Relaxed structures: I4/mmm Rb2HgO2(001) on Pn-3m Cu2O(110)

3 cells of Rb2HgO2(001) on 2 of Cu2O(110), with [010] along [001]; the film is strained by +3.7% and −2.2% in the plane and −0.3% along its normal. The learned potential PET-MAD placed the film on the substrate, for up to three pairs of terminations. DFT then relaxed up to 6 Å on each side of the interface, with the rest of the substrate held and the rest of the film rigid, and the same atoms of each slab alone.

The interface (64 Cu, 9 Hg, 50 O and 18 Rb atoms), relaxed in r2SCAN+rVV10:
141
Lattice="4.2398 0 0 0 11.9919 0 0 0 57.6" pbc="T T F"
Cu 1.817 3.002 7.067
Cu 1.817 8.998 7.067
O 2.245 0.005 7.749
O 0.049 3.002 7.72
O 2.245 6.001 7.749
O 0.049 8.998 7.72
Cu 3.363 1.411 7.878
Cu 3.365 4.595 7.882
Cu 3.363 7.407 7.878
Cu 3.365 10.591 7.882
Cu 1.143 0.005 9.196
Cu 1.143 6.001 9.196
Cu 0.923 2.997 9.383
Cu 0.923 8.993 9.383
O 0.05 0.005 10.696
Cu 3.24 1.518 10.739
Cu 3.244 4.486 10.734
O 0.05 6.001 10.696
Cu 3.24 7.514 10.739
Cu 3.244 10.482 10.734
O 2.153 3.004 10.763
O 2.153 9 10.763
Cu 1.06 0 12.218
Cu 1.06 2.998 12.218
Cu 1.06 5.996 12.218
Cu 1.06 8.994 12.218
O 2.12 0 13.717
Cu 3.18 1.499 13.717
O 0 2.998 13.717
Cu 3.18 4.497 13.717
O 2.12 5.996 13.717
Cu 3.18 7.495 13.717
O 0 8.994 13.717
Cu 3.18 10.493 13.717
Cu 1.06 0 15.216
Cu 1.06 2.998 15.216
Cu 1.06 5.996 15.216
Cu 1.06 8.994 15.216
O 0 0 16.715
Cu 3.18 1.499 16.715
O 2.12 2.998 16.715
Cu 3.18 4.497 16.715
O 0 5.996 16.715
Cu 3.18 7.495 16.715
O 2.12 8.994 16.715
Cu 3.18 10.493 16.715
Cu 1.06 0 18.214
Cu 1.06 2.998 18.214
Cu 1.06 5.996 18.214
Cu 1.06 8.994 18.214
O 2.12 0 19.713
Cu 3.18 1.499 19.713
O 0 2.998 19.713
Cu 3.18 4.497 19.713
O 2.12 5.996 19.713
Cu 3.18 7.495 19.713
O 0 8.994 19.713
Cu 3.18 10.493 19.713
Cu 1.06 0 21.212
Cu 1.06 2.998 21.212
Cu 1.06 5.996 21.212
Cu 1.06 8.994 21.212
O 0 0 22.711
Cu 3.18 1.499 22.711
O 2.12 2.998 22.711
Cu 3.18 4.497 22.711
O 0 5.996 22.711
Cu 3.18 7.495 22.711
O 2.12 8.994 22.711
Cu 3.18 10.493 22.711
Cu 1.06 0 24.21
Cu 1.06 2.998 24.21
Cu 1.06 5.996 24.21
Cu 1.06 8.994 24.21
Cu 3.149 1.487 25.641
Cu 3.147 4.514 25.643
O 4.185 3.001 25.661
O 2.13 6.042 25.691
Cu 3.234 7.515 25.686
Cu 3.237 10.474 25.684
O 2.135 11.949 25.687
O 0.088 8.994 25.759
Cu 0.996 0.039 27.139
Cu 0.992 5.958 27.143
Cu 0.863 2.999 27.259
Cu 1.091 8.994 27.33
Cu 2.851 1.552 28.439
Cu 2.848 4.445 28.442
Cu 3.146 7.522 28.354
Cu 3.145 10.467 28.354
O 4.024 0.105 28.53
O 4.022 5.891 28.536
O 1.787 2.997 28.828
O 2.158 8.995 28.825
Cu 0.271 0.653 30.203
Cu 0.271 5.329 30.205
Rb 2.275 7.355 31.319
Rb 2.275 10.619 31.324
Rb 2.67 2.99 31.434
O 0.792 1.054 31.891
O 0.798 4.929 31.892
O 0.167 8.987 32.117
Hg 0.245 0.931 33.793
Hg 0.247 5.031 33.794
Hg 0.089 8.976 34.053
O 4.199 0.967 35.733
O 4.199 4.978 35.733
O 0.02 8.968 36.013
Rb 2.16 2.974 36.237
Rb 2.16 6.972 36.237
Rb 2.16 10.969 36.237
Rb 0.04 0.976 38.593
Rb 0.04 4.973 38.593
Rb 0.04 8.97 38.593
O 2.159 2.974 38.986
O 2.159 6.972 38.986
O 2.159 10.969 38.986
Hg 2.16 2.974 40.971
Hg 2.16 6.972 40.971
Hg 2.16 10.969 40.971
O 2.159 2.975 42.956
O 2.159 6.972 42.956
O 2.159 10.969 42.956
Rb 0.04 0.976 43.349
Rb 0.04 4.973 43.349
Rb 0.04 8.97 43.349
Rb 2.16 2.974 45.705
Rb 2.16 6.972 45.705
Rb 2.16 10.969 45.705
O 0.04 0.976 46.098
O 0.04 4.973 46.098
O 0.04 8.97 46.098
Hg 0.042 0.979 48.066
Hg 0.042 4.976 48.066
Hg 0.042 8.973 48.066
O 0.044 0.98 50.036
O 0.044 4.977 50.036
O 0.044 8.974 50.036
Rb 2.161 2.977 50.498
Rb 2.161 6.974 50.498
Rb 2.161 10.971 50.498

The strained slab of I4/mmm Rb2HgO2(001) alone (9 Hg, 18 O and 18 Rb atoms), relaxed in r2SCAN+rVV10:
45
Lattice="4.2398 0 0 0 11.9919 0 0 0 33.6" pbc="T T F"
Rb 2.182 2.974 7.334
Rb 2.18 6.97 7.336
Rb 2.183 10.968 7.336
O 0.064 0.976 7.744
O 0.063 4.973 7.744
O 0.064 8.97 7.744
Hg 0.059 0.974 9.712
Hg 0.059 4.971 9.711
Hg 0.059 8.968 9.712
O 0.054 0.972 11.678
O 0.054 4.969 11.678
O 0.054 8.966 11.679
Rb 2.175 2.971 12.08
Rb 2.175 6.968 12.08
Rb 2.175 10.965 12.08
Rb 0.056 0.972 14.436
Rb 0.056 4.969 14.436
Rb 0.056 8.966 14.436
O 2.175 2.971 14.829
O 2.175 6.968 14.829
O 2.175 10.965 14.829
Hg 2.175 2.971 16.814
Hg 2.175 6.968 16.814
Hg 2.175 10.965 16.814
O 2.175 2.971 18.798
O 2.175 6.968 18.798
O 2.175 10.966 18.798
Rb 0.056 0.972 19.191
Rb 0.056 4.969 19.191
Rb 0.056 8.967 19.191
Rb 2.175 2.971 21.547
Rb 2.175 6.968 21.547
Rb 2.175 10.965 21.547
O 0.055 0.972 21.94
O 0.055 4.969 21.94
O 0.055 8.967 21.94
Hg 0.058 0.975 23.908
Hg 0.058 4.972 23.908
Hg 0.058 8.969 23.908
O 0.059 0.976 25.879
O 0.059 4.973 25.879
O 0.059 8.971 25.879
Rb 2.177 2.973 26.34
Rb 2.177 6.97 26.34
Rb 2.177 10.967 26.34
